Relaxed point defects in Sr3Po2Br2 (R-3m)

Each is one defect in a periodic cell, named by the atoms that it adds and removes. Nearby atoms may have rearranged, and its site needn't be the most stable one. Unless it was free, the lattice is the bulk crystal's, which may come from another functional.

Rb in place of one Sr atom (Br16Po16RbSr23, charge +1), relaxed in r2SCAN+rVV10:
56
Lattice="-4.7294 -8.1916 0 -9.4588 0 0 -4.7294 -2.7305 -27.6406" pbc="T T T"
Po -16.551 -9.558 -25.633
Po -11.818 -9.557 -25.635
Po -14.185 -5.459 -25.634
Po -9.454 -5.462 -25.631
Sr -14.174 -8.188 -23.6
Sr -9.445 -8.189 -23.593
Sr -11.809 -4.092 -23.593
Sr -7.08 -4.092 -23.594
Br -11.812 -6.825 -22.182
Br -7.078 -6.825 -22.182
Br -9.445 -2.725 -22.181
Br -4.716 -2.728 -22.183
Br -16.569 -9.584 -19.334
Br -11.824 -9.578 -19.331
Br -14.194 -5.471 -19.333
Br -9.463 -5.484 -19.326
Sr -14.202 -8.213 -17.951
Sr -9.463 -8.215 -17.923
Sr -11.827 -4.119 -17.926
Sr -7.101 -4.115 -17.926
Po -11.833 -6.858 -15.888
Po -7.074 -6.843 -15.877
Po -4.719 -2.751 -15.871
Po -9.447 -2.733 -15.877
Sr -9.477 -5.488 -13.909
Sr -11.815 -1.384 -13.851
Sr -14.168 -5.47 -13.847
Sr -7.067 -1.388 -13.85
Po -14.161 -8.211 -11.887
Po -9.418 -8.183 -11.864
Po -11.779 -4.103 -11.862
Po -7.113 -4.141 -11.851
Sr -11.776 -6.83 -9.751
Sr -7.015 -6.86 -9.725
Sr -9.417 -2.709 -9.722
Rb -4.679 -2.739 -9.289
Br -9.402 -5.47 -8.367
Br -4.67 -5.803 -8.218
Br -7.333 -1.193 -8.222
Br -2.039 -1.216 -8.194
Br -9.467 -8.211 -5.477
Br -11.846 -4.093 -5.479
Br -7.094 -4.097 -5.474
Br -14.191 -8.2 -5.288
Sr -11.82 -6.823 -4.076
Sr -7.117 -6.828 -4.076
Sr -9.472 -2.754 -4.074
Sr -4.743 -2.736 -4.06
Po -9.455 -5.462 -2.007
Po -4.725 -5.457 -2.002
Po -7.089 -1.365 -2.001
Po -2.365 -1.369 -2.002
Sr -14.185 -8.191 -0.008
Sr -11.818 -4.097 -0.003
Sr -7.091 -4.095 -0.005
Sr -4.726 0.001 -0.003

Rb in place of one Sr atom (Br16Po16RbSr23, atomic moments summing to 0.5 μB), relaxed in r2SCAN+rVV10:
56
Lattice="-4.7294 -8.1916 0 -9.4588 0 0 -4.7294 -2.7305 -27.6406" pbc="T T T"
Po -11.828 -9.558 -25.65
Po -14.193 -5.462 -25.65
Po -16.558 -9.559 -25.649
Po -9.463 -5.463 -25.65
Sr -14.194 -8.193 -23.651
Sr -9.465 -8.193 -23.649
Sr -11.83 -4.098 -23.648
Sr -7.101 -4.097 -23.649
Br -11.826 -6.827 -22.204
Br -7.095 -6.827 -22.204
Br -9.461 -2.73 -22.204
Br -4.731 -2.731 -22.205
Br -16.567 -9.564 -19.318
Br -11.826 -9.563 -19.313
Br -14.195 -5.458 -19.314
Br -9.466 -5.464 -19.313
Sr -14.2 -8.197 -17.916
Sr -9.463 -8.194 -17.899
Sr -11.828 -4.097 -17.9
Sr -7.101 -4.1 -17.897
Po -11.841 -6.837 -15.889
Po -7.09 -6.831 -15.872
Po -9.46 -2.723 -15.875
Po -4.735 -2.733 -15.868
Sr -11.824 -9.554 -13.856
Sr -14.184 -5.461 -13.852
Sr -9.499 -5.477 -13.903
Sr -2.375 -1.374 -13.847
Po -14.19 -8.194 -11.892
Po -9.451 -8.182 -11.859
Po -11.815 -4.094 -11.861
Po -7.126 -4.116 -11.85
Sr -7.058 -6.855 -9.755
Sr -11.823 -6.824 -9.787
Sr -9.468 -2.695 -9.76
Rb -4.72 -2.728 -9.284
Br -9.444 -5.457 -8.394
Br -4.713 -5.802 -8.239
Br -7.383 -1.184 -8.246
Br -2.073 -1.2 -8.208
Br -9.461 -8.207 -5.46
Br -11.839 -4.089 -5.462
Br -7.084 -4.089 -5.458
Br -14.189 -8.192 -5.286
Sr -11.811 -6.819 -4.027
Sr -7.104 -6.82 -4.026
Sr -9.458 -2.743 -4.026
Sr -4.728 -2.73 -4.006
Po -9.456 -5.46 -2.007
Po -4.726 -5.458 -1.998
Po -7.091 -1.364 -1.998
Po -2.364 -1.365 -1.998
Sr -9.461 -8.19 -0.017
Sr -4.731 -8.191 -0.018
Sr -11.824 -4.097 -0.017
Sr -7.097 -4.096 -0.018

Rb in place of one Sr atom (Br16Po16RbSr23, charge -1), relaxed in r2SCAN+rVV10:
56
Lattice="-4.7294 -8.1916 0 -9.4588 0 0 -4.7294 -2.7305 -27.6406" pbc="T T T"
Po -16.558 -9.559 -25.653
Po -11.828 -9.558 -25.654
Po -14.193 -5.462 -25.653
Po -9.464 -5.463 -25.653
Sr -14.195 -8.193 -23.635
Sr -9.465 -8.193 -23.632
Sr -11.829 -4.098 -23.631
Sr -7.101 -4.098 -23.632
Br -11.827 -6.828 -22.227
Br -7.095 -6.827 -22.227
Br -9.461 -2.729 -22.227
Br -4.731 -2.731 -22.229
Br -16.563 -9.562 -19.34
Br -11.82 -9.563 -19.341
Br -14.191 -5.455 -19.341
Br -9.462 -5.463 -19.342
Sr -14.184 -8.191 -17.848
Sr -9.455 -8.186 -17.836
Sr -11.815 -4.098 -17.835
Sr -7.095 -4.099 -17.837
Po -11.833 -6.831 -15.871
Po -7.087 -6.833 -15.872
Po -9.46 -2.723 -15.872
Po -4.732 -2.732 -15.875
Sr -9.457 -5.462 -13.804
Sr -4.727 -5.434 -13.791
Sr -7.067 -1.378 -13.79
Sr -2.384 -1.378 -13.795
Po -14.193 -8.194 -11.9
Po -9.464 -8.184 -11.862
Po -11.821 -4.104 -11.861
Po -7.113 -4.106 -11.865
Sr -11.84 -6.836 -9.854
Sr -7.089 -6.839 -9.853
Sr -9.47 -2.719 -9.854
Rb -4.74 -2.735 -9.418
Br -9.46 -5.462 -8.365
Br -4.734 -5.803 -8.225
Br -7.395 -1.199 -8.225
Br -2.084 -1.203 -8.224
Br -9.46 -8.207 -5.438
Br -11.838 -4.088 -5.439
Br -7.082 -4.089 -5.434
Br -14.191 -8.192 -5.279
Sr -11.812 -6.819 -4.057
Sr -7.103 -6.82 -4.056
Sr -9.457 -2.742 -4.056
Sr -4.727 -2.729 -4.029
Po -9.456 -5.459 -2.003
Po -4.725 -5.459 -1.994
Po -7.09 -1.363 -1.994
Po -2.362 -1.364 -1.994
Sr -9.461 -8.19 -0.021
Sr -4.731 -8.191 -0.021
Sr -11.824 -4.097 -0.02
Sr -7.097 -4.096 -0.021
